Relaxed structures: Ta10Ga6C

In Ta10Ga6C, one Ga atom in 12 was replaced by Si, Ge or Pb. All runs used one cell of 34 atoms, in which the atoms and the lattice relaxed.

Ta10Ga6C (P-31m), relaxed in r2SCAN:
{"group": "P-31m", "cell": {"a": 7.685, "c": 5.252}, "sites": [["C", "1a", 0, 0, 0], ["Ga", "6k", 0, 0.4011, 0.7468], ["Ta", "2c", "1/3", "2/3", 0], ["Ta", "2d", "1/3", "2/3", 0.5], ["Ta", "6k", 0, 0.2366, 0.2499]]}

Ta10Ga6C (P-31m), relaxed in PBEsol:
{"group": "P-31m", "cell": {"a": 7.648, "c": 5.229}, "sites": [["C", "1a", 0, 0, 0], ["Ga", "6k", 0, 0.4007, 0.7469], ["Ta", "2c", "1/3", "2/3", 0], ["Ta", "2d", "1/3", "2/3", 0.5], ["Ta", "6k", 0, 0.2365, 0.2492]]}

Ta10Ga6C (P-31m), relaxed in HSE06:
{"group": "P-31m", "cell": {"a": 7.691, "c": 5.255}, "sites": [["C", "1a", 0, 0, 0], ["Ga", "6k", 0, 0.4016, 0.7464], ["Ta", "2c", "1/3", "2/3", 0], ["Ta", "2d", "1/3", "2/3", 0.5], ["Ta", "6k", 0, 0.2356, 0.2491]]}

Ta10Ga6C (P-31m), relaxed in HSE12s:
{"group": "P-31m", "cell": {"a": 7.689, "c": 5.253}, "sites": [["C", "1a", 0, 0, 0], ["Ga", "6k", 0, 0.4018, 0.7463], ["Ta", "2c", "1/3", "2/3", 0], ["Ta", "2d", "1/3", "2/3", 0.5], ["Ta", "6k", 0, 0.2353, 0.2489]]}

Si substituting for Ga in Ta10Ga6C (P-31m), 1 in 12, relaxed in r2SCAN:
34
Lattice="7.6753 0 -0.0037 -3.8376 6.6483 0.0018 -0.005 0 10.4853" pbc="T T T"
C 0.01 0 0.009
Ta 3.832 2.216 -0.001
Ta -0.005 4.432 0.001
Ga 4.602 0 1.309
Ta -0.901 1.565 1.32
Ga 1.538 2.681 1.333
Ga 5.376 3.967 1.331
Ta 2.936 5.083 1.318
Ta 1.823 0 1.351
Ta 3.83 2.189 2.625
Ta -0.008 4.459 2.627
Si 3.078 0 3.891
Ta 5.838 0 3.938
Ta 0.917 1.552 3.919
Ga -1.538 2.676 3.919
Ga 2.3 3.972 3.917
Ta -2.92 5.096 3.921
C 7.659 0 5.231
Ta 3.828 2.177 5.237
Ta -0.009 4.471 5.239
Ta 1.829 0 6.502
Ga 4.599 0 6.598
Ta -0.908 1.567 6.557
Ga 1.531 2.675 6.558
Ga 5.369 3.973 6.556
Ta 2.93 5.082 6.556
Ta 3.829 2.221 7.861
Ta -0.008 4.427 7.863
Ga 3.075 0 9.15
Ta 5.859 0 9.173
Ta 0.902 1.572 9.178
Ga 6.127 2.666 9.16
Ga 2.29 3.982 9.162
Ta 4.739 5.076 9.176

Si substituting for Ga in Ta10Ga6C (P-31m), 1 in 12, relaxed in PBEsol:
34
Lattice="7.6377 0 -0.0036 -3.8188 6.6176 0.0018 -0.0049 0 10.4407" pbc="T T T"
C 0.01 0 0.009
Ta 3.814 2.206 -0.001
Ta -0.005 4.412 0.001
Ta 1.811 0 1.34
Ga 4.581 0 1.304
Ta -0.898 1.558 1.31
Ga 1.529 2.664 1.326
Ga 5.347 3.953 1.324
Ta 2.921 5.059 1.309
Ta 3.812 2.181 2.613
Ta -0.007 4.437 2.615
Si 3.061 0 3.877
Ta 5.81 0 3.924
Ta 0.913 1.545 3.907
Ga -1.528 2.659 3.903
Ga 2.291 3.958 3.901
Ta -2.906 5.072 3.909
C 7.623 0 5.209
Ta 3.81 2.168 5.215
Ta -0.009 4.449 5.217
Ta 1.817 0 6.476
Ta 6.734 1.559 6.522
Ga 1.522 2.66 6.53
Ga 5.34 3.958 6.528
Ta 2.915 5.059 6.523
Ga 4.579 0 6.569
Ta 3.81 2.211 7.828
Ta -0.008 4.407 7.83
Ga 3.057 0 9.112
Ta 5.832 0 9.138
Ta 0.898 1.563 9.141
Ga 6.1 2.65 9.12
Ga 2.281 3.967 9.122
Ta -2.921 5.054 9.142

Si substituting for Ga in Ta10Ga6C (P-31m), 1 in 12, relaxed in HSE06:
34
Lattice="7.6813 0 -0.004 -3.8407 6.6522 0.002 -0.0055 0 10.4889" pbc="T T T"
C 0.011 0 0.011
Ta 3.835 2.217 -0.001
Ta -0.006 4.435 0.001
Ga 4.603 0 1.31
Ta -0.897 1.558 1.319
Ga 1.541 2.688 1.336
Ga 5.382 3.964 1.334
Ta 2.944 5.094 1.317
Ta 1.818 0 1.352
Ta 3.832 2.187 2.626
Ta -0.009 4.465 2.628
Si 3.083 0 3.887
Ta 5.85 0 3.943
Ta 0.912 1.545 3.92
Ga -1.542 2.683 3.917
Ga 2.298 3.969 3.915
Ta -2.929 5.107 3.922
C 7.665 0 5.23
Ta 3.831 2.173 5.238
Ta -0.01 4.479 5.24
Ta 1.824 0 6.494
Ga 4.6 0 6.607
Ta -0.903 1.56 6.556
Ga 1.534 2.68 6.561
Ga 5.375 3.972 6.559
Ta 2.937 5.092 6.554
Ta 3.832 2.224 7.863
Ta -0.009 4.428 7.865
Ga 3.08 0 9.149
Ta 5.871 0 9.181
Ta 0.898 1.567 9.186
Ga 6.13 2.67 9.161
Ga 2.289 3.982 9.163
Ta 4.739 5.085 9.184

Ge substituting for Ga in Ta10Ga6C (P-31m), 1 in 12, relaxed in r2SCAN:
34
Lattice="7.6878 0 -0.0037 -3.8439 6.6546 0.0019 -0.0051 0 10.492" pbc="T T T"
C 0.005 0 0.006
Ta 3.842 2.22 -0.002
Ta -0.002 4.435 0
Ta 1.819 0 1.317
Ga 4.61 0 1.301
Ta -0.903 1.568 1.325
Ga 1.544 2.677 1.331
Ga 5.388 3.977 1.329
Ta 2.941 5.086 1.324
Ta 3.843 2.21 2.62
Ta -0.001 4.444 2.622
Ge 3.081 0 3.903
Ta 5.871 0 3.933
Ta 0.898 1.57 3.925
Ga -1.548 2.681 3.92
Ga 2.296 3.974 3.918
Ta 4.742 5.085 3.923
C 7.681 0 5.239
Ta 3.84 2.204 5.246
Ta -0.004 4.45 5.248
Ta 1.815 0 6.545
Ga 4.606 0 6.603
Ta -0.91 1.572 6.557
Ga 1.537 2.674 6.568
Ga 5.381 3.98 6.566
Ta 2.934 5.083 6.555
Ta 3.837 2.224 7.867
Ta -0.007 4.431 7.869
Ga 3.084 0 9.158
Ta 5.873 0 9.18
Ta 0.904 1.571 9.179
Ga 6.139 2.67 9.164
Ga 2.295 3.985 9.166
Ta -2.94 5.084 9.181

Ge substituting for Ga in Ta10Ga6C (P-31m), 1 in 12, relaxed in PBEsol:
34
Lattice="7.6499 0 -0.0035 -3.825 6.6229 0.0018 -0.0048 0 10.4478" pbc="T T T"
C 0.004 0 0.006
Ta 3.823 2.209 -0.002
Ta -0.002 4.414 -0.001
Ta 1.809 0 1.309
Ga 4.59 0 1.297
Ta -0.899 1.561 1.315
Ga 1.534 2.661 1.324
Ga 5.359 3.962 1.322
Ta 2.926 5.062 1.314
Ta 3.825 2.201 2.608
Ta 0 4.422 2.61
Ge 3.063 0 3.888
Ta 5.841 0 3.92
Ta 0.894 1.561 3.913
Ga -1.537 2.664 3.904
Ga 2.287 3.959 3.903
Ta 4.719 5.061 3.911
C 7.643 0 5.218
Ta 3.822 2.194 5.225
Ta -0.003 4.429 5.226
Ta 1.805 0 6.515
Ta -0.906 1.564 6.526
Ga 1.528 2.658 6.54
Ga 5.353 3.965 6.538
Ta 2.919 5.059 6.524
Ga 4.586 0 6.573
Ta 3.818 2.213 7.834
Ta -0.007 4.41 7.836
Ga 3.066 0 9.121
Ta 5.844 0 9.145
Ta 0.899 1.562 9.143
Ga 6.111 2.653 9.125
Ga 2.286 3.969 9.127
Ta -2.926 5.06 9.145

Ge substituting for Ga in Ta10Ga6C (P-31m), 1 in 12, relaxed in HSE06:
34
Lattice="7.6942 0 -0.0043 -3.8471 6.6586 0.0022 -0.0059 0 10.4944" pbc="T T T"
C 0.005 0 0.008
Ta 3.845 2.221 -0.002
Ta -0.002 4.438 0
Ta 1.814 0 1.318
Ga 4.61 0 1.304
Ta -0.899 1.562 1.324
Ga 1.547 2.684 1.333
Ga 5.394 3.975 1.331
Ta 2.948 5.097 1.322
Ta 3.845 2.21 2.621
Ta -0.002 4.449 2.623
Ge 3.088 0 3.9
Ta 5.883 0 3.938
Ta 0.894 1.561 3.926
Ga -1.552 2.687 3.919
Ga 2.295 3.971 3.917
Ta 4.741 5.097 3.924
C 7.686 0 5.238
Ta 3.842 2.202 5.247
Ta -0.005 4.457 5.249
Ta 1.811 0 6.534
Ga 4.606 0 6.608
Ta -0.906 1.565 6.556
Ga 1.54 2.68 6.57
Ga 5.387 3.979 6.568
Ta 2.941 5.093 6.553
Ta 3.84 2.226 7.868
Ta -0.007 4.433 7.87
Ga 3.089 0 9.157
Ta 5.883 0 9.187
Ta 0.899 1.566 9.186
Ga 6.141 2.675 9.164
Ga 2.294 3.984 9.166
Ta -2.948 5.093 9.188

Pb substituting for Ga in Ta10Ga6C (P-31m), 1 in 12, relaxed in r2SCAN:
34
Lattice="7.7456 0 0.0003 -3.8728 6.6952 -0.0002 0.0004 0 10.5375" pbc="T T T"
Ta 1.807 0 1.223
Ga 4.637 0 1.31
Ta -0.915 1.582 1.33
Ga 1.568 2.667 1.313
Ga -2.305 4.028 1.313
Ta 2.958 5.113 1.33
Ta 3.897 2.311 2.608
Ta 0.024 4.384 2.608
Pb 3.104 0 3.94
Ta 6.016 0 3.919
Ga 6.16 2.699 3.933
Ga 2.287 3.996 3.933
Ta 0.834 1.636 3.97
Ta 4.707 5.059 3.97
C 0.012 0 5.293
Ta 3.89 2.316 5.294
Ta 0.018 4.379 5.294
Ga 4.638 0 6.624
Ta -0.916 1.586 6.578
Ga 1.569 2.677 6.629
Ga -2.304 4.018 6.629
Ta 2.957 5.109 6.578
Ta 1.782 0 6.675
Ta 3.879 2.235 7.91
Ta 0.006 4.461 7.91
Ga 3.125 0 9.206
Ta 5.929 0 9.229
Ta 0.915 1.573 9.204
Ga -1.549 2.69 9.202
Ga 2.324 4.005 9.202
Ta -2.957 5.122 9.204
C 7.729 0 10.525
Ta 3.884 2.232 10.53
Ta 0.012 4.463 10.53

Pb substituting for Ga in Ta10Ga6C (P-31m), 1 in 12, relaxed in PBEsol:
34
Lattice="7.7092 0 0.0008 -3.8546 6.6613 -0.0004 0.0011 0 10.4904" pbc="T T T"
Ta 1.8 0 1.216
Ga 4.619 0 1.305
Ta -0.909 1.572 1.318
Ga 1.559 2.65 1.307
Ga -2.295 4.011 1.307
Ta 2.946 5.089 1.318
Ta 3.88 2.3 2.596
Ta 0.025 4.361 2.595
Pb 3.086 0 3.919
Ta 5.984 0 3.909
Ga 6.133 2.682 3.916
Ga 2.278 3.979 3.916
Ta 0.831 1.626 3.96
Ta 4.685 5.035 3.961
C 0.012 0 5.271
Ta 3.873 2.303 5.27
Ta 0.018 4.358 5.27
Ta -0.912 1.577 6.547
Ta 2.943 5.085 6.547
Ta 1.777 0 6.639
Ga 4.62 0 6.589
Ga 1.56 2.66 6.599
Ga -2.295 4.001 6.599
Ta 3.861 2.222 7.875
Ta 0.007 4.439 7.875
Ga 3.105 0 9.167
Ta 5.901 0 9.188
Ta 0.91 1.564 9.167
Ga -1.54 2.674 9.161
Ga 2.315 3.988 9.162
Ta -2.945 5.097 9.167
C 7.693 0 10.477
Ta 3.867 2.222 10.483
Ta 0.012 4.439 10.483

Pb substituting for Ga in Ta10Ga6C (P-31m), 1 in 12, relaxed in HSE06:
34
Lattice="7.7506 0 -0.0006 -3.8753 6.6973 0.0003 -0.0007 0 10.5408" pbc="T T T"
Ta 1.802 0 1.222
Ga 4.635 0 1.314
Ta -0.911 1.575 1.329
Ga 1.571 2.672 1.315
Ga -2.305 4.025 1.316
Ta 2.964 5.122 1.328
Ta 3.898 2.311 2.61
Ta 0.023 4.386 2.61
Pb 3.11 0 3.935
Ta 6.025 0 3.924
Ga 6.162 2.703 3.932
Ga 2.287 3.995 3.933
Ta 0.834 1.628 3.978
Ta 4.709 5.069 3.978
C 0.012 0 5.294
Ta 3.89 2.313 5.293
Ta 0.015 4.384 5.293
Ga 4.638 0 6.626
Ta -0.913 1.578 6.575
Ga 1.57 2.683 6.632
Ga -2.305 4.014 6.632
Ta 2.962 5.119 6.575
Ta 1.778 0 6.668
Ta 3.88 2.235 7.911
Ta 0.004 4.463 7.911
Ga 3.128 0 9.206
Ta 5.937 0 9.237
Ta 0.91 1.565 9.21
Ga -1.554 2.695 9.203
Ga 2.322 4.002 9.203
Ta -2.966 5.132 9.21
C 7.733 0 10.529
Ta 3.886 2.231 10.534
Ta 0.01 4.466 10.534

Pb substituting for Ga in Ta10Ga6C (P-31m), 1 in 12, relaxed in HSE12s:
34
Lattice="7.7484 0 -0.0009 -3.8742 6.6955 0.0005 -0.0013 0 10.5367" pbc="T T T"
Ta 1.799 0 1.221
Ga 4.633 0 1.315
Ta -0.91 1.574 1.327
Ga 1.571 2.673 1.315
Ga -2.303 4.023 1.315
Ta 2.964 5.121 1.327
Ta 3.897 2.311 2.609
Ta 0.022 4.385 2.61
Pb 3.11 0 3.932
Ta 6.023 0 3.926
Ga 6.16 2.703 3.93
Ga 2.285 3.993 3.931
Ta 0.833 1.626 3.977
Ta 4.708 5.07 3.976
C 0.012 0 5.291
Ta 3.889 2.311 5.29
Ta 0.014 4.384 5.291
Ga 4.635 0 6.624
Ta -0.912 1.577 6.572
Ga 1.57 2.684 6.629
Ga -2.304 4.012 6.63
Ta 2.962 5.119 6.571
Ta 1.776 0 6.661
Ta 3.878 2.235 7.908
Ta 0.004 4.461 7.908
Ga 3.127 0 9.2
Ta 5.937 0 9.234
Ta 0.908 1.564 9.208
Ga -1.554 2.696 9.199
Ga 2.32 4 9.199
Ta -2.966 5.131 9.209
C 7.731 0 10.525
Ta 3.884 2.23 10.53
Ta 0.01 4.465 10.53
